Relaxed structures from a DFT study of the reaction O-H* + RuCp2 → O-Ru(C5H5)* + CpH (first ligand exchange) on hydroxylated monoclinic HfO2(-111), with 2.3 terminal OH and 2.3 bridging OH per nm²

They can include metastable forms and reference structures, such as a clean host or a free molecule. Learned potentials proposed many of the starting structures, and made any amorphous part.

A slab (C10H22Hf36O78Ru), relaxed in r2SCAN+rVV10 with the first 45 atoms held:
147
Lattice="11.8704 0 0 -4.9449 11.0328 0 0 0 30" pbc="T T F"
H 5.751 0.775 6.004
H 0.148 4.439 6
H 6.411 8.122 6.001
O 6.536 0.742 6.556
O 0.933 4.409 6.553
O 7.196 8.091 6.554
H 7.313 2.317 6.789
H 1.708 5.995 6.787
H -3.897 9.674 6.787
O 7.827 3.063 7.194
O 2.221 6.74 7.193
O -3.384 10.418 7.194
O 10.59 0.437 7.717
O 4.985 4.115 7.717
O -0.62 7.793 7.717
O 4.18 0.523 7.891
O -1.425 4.201 7.891
O 4.84 7.878 7.891
O 1.743 1.992 8.309
Hf 9.5 2.307 8.263
O 8.008 5.67 8.308
Hf 3.895 5.984 8.263
O 2.403 9.348 8.307
Hf -1.71 9.662 8.263
Hf 6.26 0.164 8.485
O 8.253 0.694 8.528
Hf 3.756 2.563 8.468
Hf 0.655 3.841 8.484
O 2.648 4.372 8.528
Hf -1.849 6.241 8.467
Hf 6.92 7.519 8.484
O -2.957 8.05 8.527
Hf 4.416 9.918 8.467
Hf 0.508 0.409 8.787
Hf 6.774 4.087 8.787
Hf 1.168 7.764 8.787
O 5.817 2.115 9.188
O 0.213 5.793 9.187
O 6.478 9.47 9.187
O -0.555 2.245 9.378
O 5.71 5.923 9.378
O 0.105 9.6 9.378
O 8.502 3.201 9.729
O 2.897 6.879 9.728
O -2.708 10.556 9.728
O 3.699 2.765 10.429
O -1.907 6.452 10.441
O 4.36 10.115 10.435
O 6.61 0.143 10.787
O 1.004 3.831 10.787
O 7.284 7.509 10.802
O 0.207 0.291 10.941
O 6.473 3.98 10.936
O 0.861 7.66 10.944
Hf 5.494 1.976 11.291
Hf -0.126 5.666 11.318
Hf 6.153 9.329 11.291
Hf -0.267 2.277 11.536
Hf 6.002 5.959 11.542
O 4.222 0.414 11.604
O -1.383 4.086 11.613
O 4.885 7.772 11.612
Hf 0.385 9.637 11.579
O 9.625 1.673 11.666
O 4.022 5.367 11.671
Hf 2.902 7.179 11.747
O -1.589 9.035 11.699
Hf -2.686 10.855 11.748
Hf 8.512 3.487 11.75
Hf 8.358 0.118 11.98
Hf 2.756 3.805 11.966
Hf -2.822 7.447 12.02
O 1.773 1.796 12.338
O 8.039 5.463 12.362
O 2.418 9.155 12.358
O 7.23 1.943 12.497
O 1.632 5.639 12.5
O -3.971 9.303 12.536
O 4.558 3.013 12.831
O 5.215 10.354 12.845
O -1.068 6.657 12.89
O -0.282 2.524 13.565
O 5.994 6.225 13.57
O 0.364 9.925 13.618
O 8.802 3.488 13.903
O 3.207 7.205 13.909
O -2.394 10.899 13.931
O 2.42 3.677 14.047
O -3.184 7.318 14.137
O 3.094 11.02 14.076
Hf 1.475 1.696 14.488
Hf 7.74 5.335 14.503
Hf 2.112 9.036 14.501
Hf -3.628 9.31 14.712
O 5.599 1.403 14.771
Hf 7.59 1.919 14.81
Hf 4.499 3.236 14.787
O -0.004 5.049 14.778
Hf 1.989 5.603 14.784
O 6.261 8.758 14.775
Hf 5.14 10.568 14.804
Hf -1.124 6.846 14.94
O 0.248 0.087 15.013
Hf -1.263 3.438 15.036
O 6.514 3.771 15.001
Hf 5.002 7.143 15.024
O 0.911 7.437 15.006
Hf -0.597 10.865 15.152
O -1.539 8.942 15.339
O 9.669 1.553 15.419
O 4.071 5.26 15.388
O 3.264 1.734 15.504
O 9.503 5.244 15.576
O 3.923 9.017 15.567
O 0.423 2.687 16.088
O 6.683 6.372 16.102
O 1.153 10.07 16.081
H 0.957 3.424 16.491
H 7.239 7.088 16.484
H 1.665 10.795 16.521
O 7.329 1.353 16.748
O 1.764 4.936 16.698
O -3.741 8.672 16.722
H 2.376 0.013 16.854
H -0.191 5.842 17.09
H 2.554 4.88 17.243
H 8.12 1.335 17.292
Ru -1.679 8.456 17.449
H 7.592 9.159 17.352
H 4.939 0.825 17.51
C -0.588 6.624 17.729
C -1.996 10.716 17.729
H 1.155 8.049 17.847
C 4.115 0.478 18.127
C 0.188 7.741 18.211
H -2.613 5.874 18.314
C -1.813 6.585 18.467
C -2.809 10.644 18.949
H -3.797 10.206 19.016
C -0.565 8.364 19.246
C -1.795 7.658 19.42
C 4.043 0.734 19.469
H -0.298 9.281 19.751
C 2.81 0.203 19.98
H 4.797 1.246 20.051
H -2.572 7.901 20.127
H 2.48 0.258 21.008

A slab (C10H22Hf36O78Ru), relaxed in r2SCAN+rVV10 with the first 45 atoms held:
147
Lattice="11.8704 0 0 -4.9449 11.0328 0 0 0 30" pbc="T T F"
H 5.751 0.775 6.004
H 0.148 4.439 6
H 6.411 8.122 6.001
O 6.536 0.742 6.556
O 0.933 4.409 6.553
O 7.196 8.091 6.554
H 7.313 2.317 6.789
H 1.708 5.995 6.787
H -3.897 9.674 6.787
O 7.827 3.063 7.194
O 2.221 6.74 7.193
O -3.384 10.418 7.194
O 10.59 0.437 7.717
O 4.985 4.115 7.717
O -0.62 7.793 7.717
O 4.18 0.523 7.891
O -1.425 4.201 7.891
O 4.84 7.878 7.891
O 1.743 1.992 8.309
Hf 9.5 2.307 8.263
O 8.008 5.67 8.308
Hf 3.895 5.984 8.263
O 2.403 9.348 8.307
Hf -1.71 9.662 8.263
Hf 6.26 0.164 8.485
O 8.253 0.694 8.528
Hf 3.756 2.563 8.468
Hf 0.655 3.841 8.484
O 2.648 4.372 8.528
Hf -1.849 6.241 8.467
Hf 6.92 7.519 8.484
O -2.957 8.05 8.527
Hf 4.416 9.918 8.467
Hf 0.508 0.409 8.787
Hf 6.774 4.087 8.787
Hf 1.168 7.764 8.787
O 5.817 2.115 9.188
O 0.213 5.793 9.187
O 6.478 9.47 9.187
O -0.555 2.245 9.378
O 5.71 5.923 9.378
O 0.105 9.6 9.378
O 8.502 3.201 9.729
O 2.897 6.879 9.728
O -2.708 10.556 9.728
O 3.7 2.765 10.434
O -1.907 6.445 10.433
O 4.361 10.128 10.441
O 6.619 0.148 10.793
O 1.008 3.824 10.783
O 7.271 7.509 10.789
O 0.205 0.298 10.941
O 6.471 3.976 10.939
O 0.866 7.655 10.938
Hf 5.495 1.975 11.297
Hf -0.115 5.653 11.294
Hf 6.143 9.34 11.31
Hf -0.268 2.277 11.546
Hf 5.998 5.956 11.542
Hf 0.394 9.634 11.545
O 4.225 0.414 11.614
O -1.381 4.091 11.615
O 4.883 7.769 11.619
O 9.628 1.681 11.685
O 4.021 5.359 11.674
O -1.586 9.037 11.675
Hf -2.698 10.85 11.75
Hf 8.512 3.495 11.752
Hf 2.905 7.171 11.751
Hf 8.371 0.114 12.007
Hf 2.756 3.796 11.981
Hf -2.851 7.474 11.982
O 1.772 1.795 12.353
O 8.035 5.474 12.351
O 2.431 9.148 12.359
O 7.241 1.949 12.509
O 1.627 5.624 12.5
O -3.974 9.307 12.512
O 4.55 3.008 12.844
O -1.055 6.685 12.845
O 5.209 10.352 12.883
O -0.273 2.546 13.575
O 5.99 6.219 13.573
O 0.377 9.889 13.574
O 8.801 3.54 13.919
O 3.19 7.184 13.91
O -2.401 10.883 13.917
O 2.428 3.66 14.081
O -3.181 7.336 14.081
O 3.081 11.008 14.108
Hf 1.471 1.683 14.504
Hf 7.736 5.361 14.509
Hf 2.125 9.029 14.507
O 5.589 1.394 14.728
O -0.012 5.074 14.741
Hf 7.589 1.934 14.803
Hf 4.493 3.21 14.807
Hf 1.982 5.603 14.799
Hf -1.113 6.89 14.808
O 6.259 8.748 14.786
Hf -3.617 9.285 14.791
Hf 5.143 10.569 14.878
O 0.251 0.099 14.998
Hf -1.262 3.47 15.034
O 6.502 3.778 14.996
Hf 4.999 7.137 15.031
O 0.899 7.449 15.012
Hf -0.597 10.826 15.034
O 9.659 1.588 15.383
O 4.056 5.245 15.412
O -1.545 8.926 15.402
O 3.26 1.665 15.579
O -2.343 5.347 15.577
O 3.902 8.975 15.558
O 0.429 2.726 16.093
O 6.679 6.384 16.104
O 1.08 10.075 16.102
H 0.943 3.484 16.485
H 7.205 7.13 16.494
H 1.592 10.839 16.484
O 7.285 1.362 16.723
O 1.701 5.013 16.732
O -3.867 8.672 16.728
H -3.059 8.636 17.246
H 6.035 9.635 17.155
H 8.058 1.279 17.292
H 2.503 4.962 17.26
C 5.546 10.427 17.714
H 0.247 0.932 17.829
C 11.154 0.585 18.162
H 3.524 9.588 18.22
C 4.267 10.355 18.367
C 10.282 1.256 19.067
C 9.087 0.477 19.202
H 10.486 2.191 19.566
H 7.227 7.766 19.654
H 8.232 0.725 19.813
Ru 5.843 10.312 19.856
C 6.943 8.514 20.379
H -3.185 9.921 20.364
C -4.158 9.66 20.749
H 4.932 7.811 21.069
C 5.724 8.542 21.122
C 6.966 10.399 21.717
C 5.736 9.708 21.947
H 0.353 0.281 22.195
H 4.958 10.009 22.631

A slab (C10H22Hf36O78Ru), relaxed in r2SCAN+rVV10 with the first 45 atoms held:
147
Lattice="11.8704 0 0 -4.9449 11.0328 0 0 0 30" pbc="T T F"
H 5.751 0.775 6.004
H 0.148 4.439 6
H 6.411 8.122 6.001
O 6.536 0.742 6.556
O 0.933 4.409 6.553
O 7.196 8.091 6.554
H 7.313 2.317 6.789
H 1.708 5.995 6.787
H -3.897 9.674 6.787
O 7.827 3.063 7.194
O 2.221 6.74 7.193
O -3.384 10.418 7.194
O 10.59 0.437 7.717
O 4.985 4.115 7.717
O -0.62 7.793 7.717
O 4.18 0.523 7.891
O -1.425 4.201 7.891
O 4.84 7.878 7.891
O 1.743 1.992 8.309
Hf 9.5 2.307 8.263
O 8.008 5.67 8.308
Hf 3.895 5.984 8.263
O 2.403 9.348 8.307
Hf -1.71 9.662 8.263
Hf 6.26 0.164 8.485
O 8.253 0.694 8.528
Hf 3.756 2.563 8.468
Hf 0.655 3.841 8.484
O 2.648 4.372 8.528
Hf -1.849 6.241 8.467
Hf 6.92 7.519 8.484
O -2.957 8.05 8.527
Hf 4.416 9.918 8.467
Hf 0.508 0.409 8.787
Hf 6.774 4.087 8.787
Hf 1.168 7.764 8.787
O 5.817 2.115 9.188
O 0.213 5.793 9.187
O 6.478 9.47 9.187
O -0.555 2.245 9.378
O 5.71 5.923 9.378
O 0.105 9.6 9.378
O 8.502 3.201 9.729
O 2.897 6.879 9.728
O -2.708 10.556 9.728
O 3.699 2.767 10.436
O -1.907 6.442 10.434
O 4.359 10.121 10.435
O 6.613 0.148 10.787
O 1.008 3.823 10.788
O 7.273 7.504 10.786
O 0.205 0.298 10.939
O 6.471 3.977 10.94
O 0.866 7.655 10.938
Hf 5.49 1.978 11.298
Hf -0.113 5.654 11.297
Hf 6.151 9.332 11.297
Hf -0.267 2.275 11.547
Hf 5.997 5.955 11.549
Hf 0.392 9.632 11.547
O 4.225 0.413 11.62
O -1.379 4.09 11.624
O 4.885 7.768 11.618
O 9.625 1.681 11.674
O 4.022 5.359 11.68
O -1.586 9.038 11.674
Hf 8.512 3.493 11.751
Hf 2.907 7.172 11.752
Hf -2.699 10.85 11.753
Hf 8.361 0.119 11.987
Hf 2.756 3.795 11.989
Hf -2.849 7.476 11.984
O 1.771 1.792 12.358
O 8.037 5.471 12.353
O 2.43 9.149 12.356
O 7.237 1.951 12.503
O 1.635 5.629 12.499
O -3.975 9.306 12.507
O 4.549 3.005 12.849
O -1.053 6.693 12.842
O 5.211 10.362 12.849
O -0.282 2.518 13.579
O 5.991 6.221 13.58
O 0.378 9.886 13.579
O 8.805 3.523 13.922
O 3.197 7.205 13.928
O -2.409 10.875 13.925
O 2.418 3.649 14.088
O -3.177 7.336 14.082
O 3.083 11.014 14.084
Hf 1.47 1.676 14.514
Hf 7.743 5.359 14.502
Hf 2.131 9.037 14.509
O 5.595 1.388 14.742
O -0.015 5.063 14.704
Hf 7.59 1.925 14.81
Hf 4.492 3.205 14.814
Hf 1.985 5.599 14.807
Hf -1.107 6.886 14.806
O 6.254 8.744 14.754
Hf -3.622 9.278 14.809
Hf 5.154 10.566 14.812
O 0.243 0.091 15.016
Hf -1.257 3.467 15.032
O 6.509 3.775 15.001
Hf 5.004 7.136 15.049
O 0.902 7.45 15.007
Hf -0.599 10.819 15.042
O 9.662 1.566 15.407
O 4.06 5.235 15.373
O -1.551 8.92 15.413
O 3.26 1.656 15.578
O -2.337 5.341 15.575
O 3.923 9.022 15.572
O 0.421 2.723 16.102
O 6.704 6.387 16.089
O 1.079 10.064 16.102
H 0.927 3.479 16.502
H 7.213 7.136 16.502
H 1.592 10.812 16.509
O 7.299 1.341 16.733
O 1.656 5.063 16.726
O 7.96 8.686 16.742
H 8.073 1.308 17.301
H 5.853 4.575 17.285
H -3.114 8.646 17.279
H 2.369 5.147 17.378
H 2.711 7.479 17.413
H 3.417 3.421 17.724
C 5.41 4.336 18.238
H 5.183 8.296 18.201
C 3.117 7.435 18.412
C 4.121 3.764 18.47
C 4.405 7.885 18.83
Ru 4.194 5.764 19.374
C 6.015 4.577 19.506
H 1.391 6.61 19.57
C 2.398 6.998 19.567
H 6.99 5.012 19.666
C 3.928 3.659 19.882
C 4.482 7.732 20.248
H 3.053 3.263 20.373
C 5.101 4.162 20.523
C 3.24 7.19 20.704
H 5.33 7.983 20.866
H 5.263 4.224 21.588
H 2.986 6.962 21.727

A slab (C10H22Hf36O78Ru), relaxed in r2SCAN+rVV10 with the first 45 atoms held:
147
Lattice="11.8704 0 0 -4.9449 11.0328 0 0 0 30" pbc="T T F"
H 5.751 0.775 6.004
H 0.148 4.439 6
H 6.411 8.122 6.001
O 6.536 0.742 6.556
O 0.933 4.409 6.553
O 7.196 8.091 6.554
H 7.313 2.317 6.789
H 1.708 5.995 6.787
H -3.897 9.674 6.787
O 7.827 3.063 7.194
O 2.221 6.74 7.193
O -3.384 10.418 7.194
O 10.59 0.437 7.717
O 4.985 4.115 7.717
O -0.62 7.793 7.717
O 4.18 0.523 7.891
O -1.425 4.201 7.891
O 4.84 7.878 7.891
O 1.743 1.992 8.309
Hf 9.5 2.307 8.263
O 8.008 5.67 8.308
Hf 3.895 5.984 8.263
O 2.403 9.348 8.307
Hf -1.71 9.662 8.263
Hf 6.26 0.164 8.485
O 8.253 0.694 8.528
Hf 3.756 2.563 8.468
Hf 0.655 3.841 8.484
O 2.648 4.372 8.528
Hf -1.849 6.241 8.467
Hf 6.92 7.519 8.484
O -2.957 8.05 8.527
Hf 4.416 9.918 8.467
Hf 0.508 0.409 8.787
Hf 6.774 4.087 8.787
Hf 1.168 7.764 8.787
O 5.817 2.116 9.188
O 0.213 5.793 9.187
O 6.478 9.47 9.187
O -0.556 2.245 9.378
O 5.71 5.923 9.378
O 0.104 9.6 9.378
O 8.502 3.201 9.728
O 2.897 6.879 9.728
O -2.708 10.556 9.728
O 3.699 2.763 10.435
O -1.908 6.444 10.433
O 4.358 10.119 10.435
O 6.612 0.148 10.791
O 1.008 3.824 10.786
O 7.273 7.503 10.787
O 0.205 0.297 10.938
O 6.471 3.976 10.938
O 0.865 7.659 10.94
Hf 5.492 1.976 11.294
Hf -0.114 5.655 11.293
Hf 6.152 9.332 11.294
Hf -0.268 2.275 11.541
Hf 5.997 5.953 11.546
O 4.224 0.413 11.617
O -1.381 4.09 11.614
O 4.887 7.769 11.622
Hf 0.389 9.637 11.571
O 9.624 1.681 11.675
O 4.02 5.36 11.674
Hf 2.904 7.176 11.75
O -1.584 9.034 11.683
Hf 8.511 3.494 11.751
Hf -2.694 10.847 11.755
Hf 8.36 0.119 11.986
Hf 2.757 3.8 11.981
Hf -2.85 7.47 11.984
O 1.772 1.788 12.355
O 8.035 5.468 12.355
O 2.425 9.152 12.359
O 7.234 1.95 12.511
O 1.63 5.636 12.496
O -3.973 9.305 12.507
O 4.56 3.007 12.845
O -1.056 6.68 12.842
O 5.215 10.363 12.844
O -0.28 2.536 13.569
O 5.984 6.2 13.578
O 0.374 9.913 13.608
O 8.805 3.521 13.922
O 3.2 7.198 13.919
O -2.397 10.867 13.939
O 2.421 3.678 14.064
O -3.185 7.327 14.079
O 3.093 11.016 14.084
Hf 1.467 1.678 14.498
Hf 7.737 5.355 14.514
Hf 2.126 9.036 14.508
O -0.006 5.066 14.741
O 6.261 8.742 14.739
O 5.608 1.394 14.809
Hf 7.598 1.924 14.811
Hf 4.499 3.225 14.803
Hf 1.985 5.604 14.799
Hf -1.111 6.884 14.804
Hf -3.611 9.273 14.797
Hf 5.161 10.56 14.805
O 0.249 0.085 15.015
Hf -1.256 3.466 15.031
O 6.518 3.77 15.017
Hf 5.007 7.144 15.034
O 0.903 7.445 15.002
Hf -0.609 10.842 15.117
O 9.682 1.565 15.402
O 4.057 5.248 15.417
O -1.545 8.891 15.399
O 3.259 1.703 15.492
O -2.341 5.338 15.576
O 3.93 9.016 15.569
O 0.42 2.714 16.094
O 6.681 6.387 16.1
O 1.128 10.044 16.103
H 0.943 3.47 16.476
H 7.198 7.143 16.491
H 1.658 10.777 16.502
O 1.706 4.996 16.731
O 7.968 8.661 16.731
O 7.396 1.327 16.756
H 8.242 1.275 17.211
H 2.52 4.934 17.239
H -3.098 8.573 17.249
H -0.983 9.867 17.69
H -3.527 10.8 17.933
C -1.278 10.888 17.898
C 2.322 0.337 18.086
H 5.646 0.924 18.13
C 4.569 0.941 18.197
C 2.4 1.705 18.475
C 3.776 2.076 18.54
H 1.557 2.35 18.666
H 4.162 3.049 18.81
Ru 3.405 0.468 19.969
H -1.016 8.845 21.07
H -3.478 9.881 21.435
C -1.24 9.858 21.368
C -2.545 10.406 21.561
H 0.789 10.781 21.578
C -0.283 10.883 21.637
C 2.55 0.74 21.947
C 3.948 1.035 21.995
H 1.75 1.429 22.168
H 4.387 1.985 22.255

A slab (H12Hf36O78), relaxed in r2SCAN+rVV10 with the first 45 atoms held:
126
Lattice="11.8704 0 0 -4.9449 11.0328 0 0 0 30" pbc="T T F"
H 5.751 0.775 6.004
H 0.148 4.439 6
H 6.411 8.122 6.001
O 6.536 0.742 6.556
O 0.933 4.409 6.553
O 7.196 8.091 6.554
H 7.313 2.317 6.789
H 1.708 5.995 6.787
H -3.897 9.674 6.787
O 7.827 3.063 7.194
O 2.221 6.74 7.193
O -3.384 10.418 7.194
O 10.59 0.437 7.717
O 4.985 4.115 7.717
O -0.62 7.793 7.717
O 4.18 0.523 7.891
O -1.425 4.201 7.891
O 4.84 7.878 7.891
O 1.743 1.992 8.309
Hf 9.5 2.307 8.263
O 8.008 5.67 8.308
Hf 3.895 5.984 8.263
O 2.403 9.348 8.307
Hf -1.71 9.662 8.263
Hf 6.26 0.164 8.485
O 8.253 0.694 8.528
Hf 3.756 2.563 8.468
Hf 0.655 3.841 8.484
O 2.648 4.372 8.528
Hf -1.849 6.241 8.467
Hf 6.92 7.519 8.484
O -2.957 8.05 8.527
Hf 4.416 9.918 8.467
Hf 0.508 0.409 8.787
Hf 6.774 4.087 8.787
Hf 1.168 7.764 8.787
O 5.817 2.116 9.188
O 0.213 5.793 9.187
O 6.478 9.47 9.187
O -0.556 2.245 9.378
O 5.71 5.923 9.378
O 0.104 9.6 9.378
O 8.502 3.201 9.728
O 2.897 6.879 9.728
O -2.708 10.556 9.728
O 3.708 2.785 10.428
O -1.912 6.452 10.435
O 4.372 10.134 10.443
O 6.622 0.14 10.8
O 1.006 3.838 10.773
O 7.286 7.524 10.805
O 0.201 0.29 10.949
O 6.471 3.979 10.938
O 0.862 7.663 10.946
Hf 5.497 1.974 11.291
Hf -0.113 5.655 11.283
Hf 6.155 9.335 11.299
Hf -0.269 2.284 11.537
Hf 5.998 5.965 11.542
O 4.221 0.416 11.559
O -1.389 4.084 11.591
O 4.881 7.771 11.57
Hf 0.377 9.642 11.597
O 9.632 1.658 11.709
O 4.036 5.372 11.704
O -1.6 9.035 11.691
Hf -2.69 10.87 11.738
Hf 8.511 3.478 11.754
Hf 2.902 7.186 11.757
Hf 8.353 0.102 12.005
Hf 2.76 3.813 11.966
Hf -2.848 7.469 12.01
O 1.77 1.826 12.314
O 8.028 5.455 12.353
O 2.418 9.152 12.376
O 7.228 1.943 12.512
O 1.631 5.641 12.491
O -3.97 9.319 12.578
O 4.555 2.994 12.836
O -1.077 6.641 12.836
O 5.194 10.257 12.894
O -0.265 2.577 13.558
O 6.034 6.345 13.573
O 0.369 9.941 13.621
O -2.339 10.955 13.838
O 8.799 3.507 13.923
O 3.223 7.208 13.922
O 2.45 3.696 14.054
O -3.224 7.309 14.116
O 3.087 11.024 14.102
Hf 1.495 1.722 14.464
Hf 7.767 5.358 14.49
Hf 2.088 9.058 14.523
O 0.241 0.144 14.831
O 5.564 1.392 14.823
Hf 7.562 1.91 14.826
Hf 4.503 3.221 14.794
O 0.024 5.031 14.751
Hf 2.005 5.614 14.809
Hf -1.099 6.83 14.791
Hf -3.519 9.38 14.752
Hf 5.175 10.578 14.841
Hf -1.252 3.446 15.041
O 6.511 3.782 15.008
O 0.917 7.429 15.002
Hf 5.021 7.175 15.052
O 6.404 8.793 15.14
O -1.499 8.792 15.157
Hf -0.715 10.826 15.194
O 9.678 1.55 15.423
O 4.089 5.289 15.436
O 3.933 9.019 15.547
O 3.248 1.766 15.57
O -2.336 5.291 15.577
O 0.431 2.679 16.098
O 6.636 6.265 16.145
O 1.05 10.052 16.142
O -2.588 10.417 16.44
H 0.95 3.431 16.492
H 1.564 10.789 16.553
O 1.727 4.982 16.726
H 6.361 5.522 16.694
O 7.33 1.367 16.769
H 1.923 0.129 16.871
H 8.14 1.317 17.283
H 2.515 4.945 17.274

A slab (C5H16Hf36O78Ru), relaxed in r2SCAN+rVV10 with the first 45 atoms held:
136
Lattice="11.8704 0 0 -4.9449 11.0328 0 0 0 30" pbc="T T F"
H 5.751 0.775 6.004
H 0.148 4.439 6
H 6.411 8.122 6.001
O 6.536 0.742 6.556
O 0.933 4.409 6.553
O 7.196 8.091 6.554
H 7.313 2.317 6.789
H 1.708 5.995 6.787
H -3.897 9.674 6.787
O 7.827 3.063 7.194
O 2.221 6.74 7.193
O -3.384 10.418 7.194
O 10.59 0.437 7.717
O 4.985 4.115 7.717
O -0.62 7.793 7.717
O 4.18 0.523 7.891
O -1.425 4.201 7.891
O 4.84 7.878 7.891
O 1.743 1.992 8.309
Hf 9.5 2.307 8.263
O 8.008 5.67 8.308
Hf 3.895 5.984 8.263
O 2.403 9.348 8.307
Hf -1.71 9.662 8.263
Hf 6.26 0.164 8.485
O 8.253 0.694 8.528
Hf 3.756 2.563 8.468
Hf 0.655 3.841 8.484
O 2.648 4.372 8.528
Hf -1.849 6.241 8.467
Hf 6.92 7.519 8.484
O -2.957 8.05 8.527
Hf 4.416 9.918 8.467
Hf 0.508 0.409 8.787
Hf 6.774 4.087 8.787
Hf 1.168 7.764 8.787
O 5.817 2.115 9.188
O 0.213 5.793 9.187
O 6.478 9.47 9.187
O -0.555 2.245 9.378
O 5.71 5.923 9.378
O 0.105 9.6 9.378
O 8.502 3.201 9.729
O 2.897 6.879 9.728
O -2.708 10.556 9.728
O 3.706 2.784 10.428
O -1.908 6.452 10.433
O 4.375 10.145 10.44
O 6.624 0.143 10.802
O 1.009 3.837 10.777
O 7.289 7.527 10.795
O 0.199 0.293 10.947
O 6.472 3.978 10.941
O 0.865 7.661 10.949
Hf 5.495 1.974 11.294
Hf -0.109 5.654 11.281
Hf 6.156 9.335 11.294
Hf -0.273 2.287 11.533
Hf 6.004 5.968 11.539
O 4.876 7.774 11.541
O 4.22 0.411 11.555
O -1.393 4.088 11.594
Hf 0.378 9.639 11.597
O 9.627 1.668 11.721
O 4.042 5.368 11.715
O -1.598 9.032 11.695
Hf -2.689 10.866 11.736
Hf 8.503 3.494 11.767
Hf 2.91 7.186 11.761
Hf 8.354 0.106 11.997
Hf 2.772 3.805 11.971
Hf -2.852 7.462 12.005
O 1.762 1.822 12.318
O 8.028 5.467 12.356
O 2.425 9.153 12.374
O 7.221 1.947 12.528
O 1.637 5.633 12.496
O -3.972 9.32 12.571
O 4.551 2.966 12.84
O -1.074 6.637 12.833
O 5.193 10.257 12.89
O 6.051 6.413 13.538
O -0.274 2.594 13.555
O 0.376 9.939 13.621
O -2.338 10.947 13.838
O 3.229 7.21 13.933
O 8.759 3.515 13.952
O 8.035 0.001 14.095
O 2.45 3.683 14.071
O -3.209 7.33 14.114
Hf 1.475 1.72 14.455
Hf 7.735 5.427 14.547
Hf 2.105 9.051 14.52
Hf -3.508 9.386 14.745
O 0.241 0.161 14.829
Hf 7.564 1.903 14.814
Hf 4.446 3.144 14.829
O 0.038 5.039 14.762
Hf 2.008 5.628 14.786
Hf -1.091 6.833 14.785
Hf 5.174 10.597 14.832
O 5.565 1.373 14.861
Hf -1.267 3.466 15.032
O 0.921 7.432 14.99
O 6.467 3.804 15.066
Hf 5.093 7.222 15.069
O 6.414 8.846 15.14
O -1.485 8.79 15.165
Hf -0.713 10.791 15.201
O 9.685 1.569 15.419
O 4.169 5.268 15.364
O 3.207 1.708 15.595
O -2.324 5.312 15.579
O 3.943 9.048 15.552
O 0.419 2.696 16.102
O 6.608 6.269 16.058
O 1.052 10.025 16.148
H 0.95 3.435 16.486
O -2.603 10.38 16.454
H 1.592 10.758 16.538
O 7.411 1.246 16.743
O 1.823 5.04 16.716
H 1.91 0.109 16.857
Ru 5.577 4.66 16.935
H 8.265 1.159 17.176
H 2.665 5.008 17.18
H 5.534 1.945 17.918
C 5.484 2.97 18.247
H 3.301 3.404 18.276
C 4.312 3.757 18.422
H 7.657 3.464 18.56
C 6.627 3.779 18.58
C 4.712 5.074 18.85
C 6.138 5.064 18.95
H 4.06 5.898 19.1
H 6.753 5.923 19.177
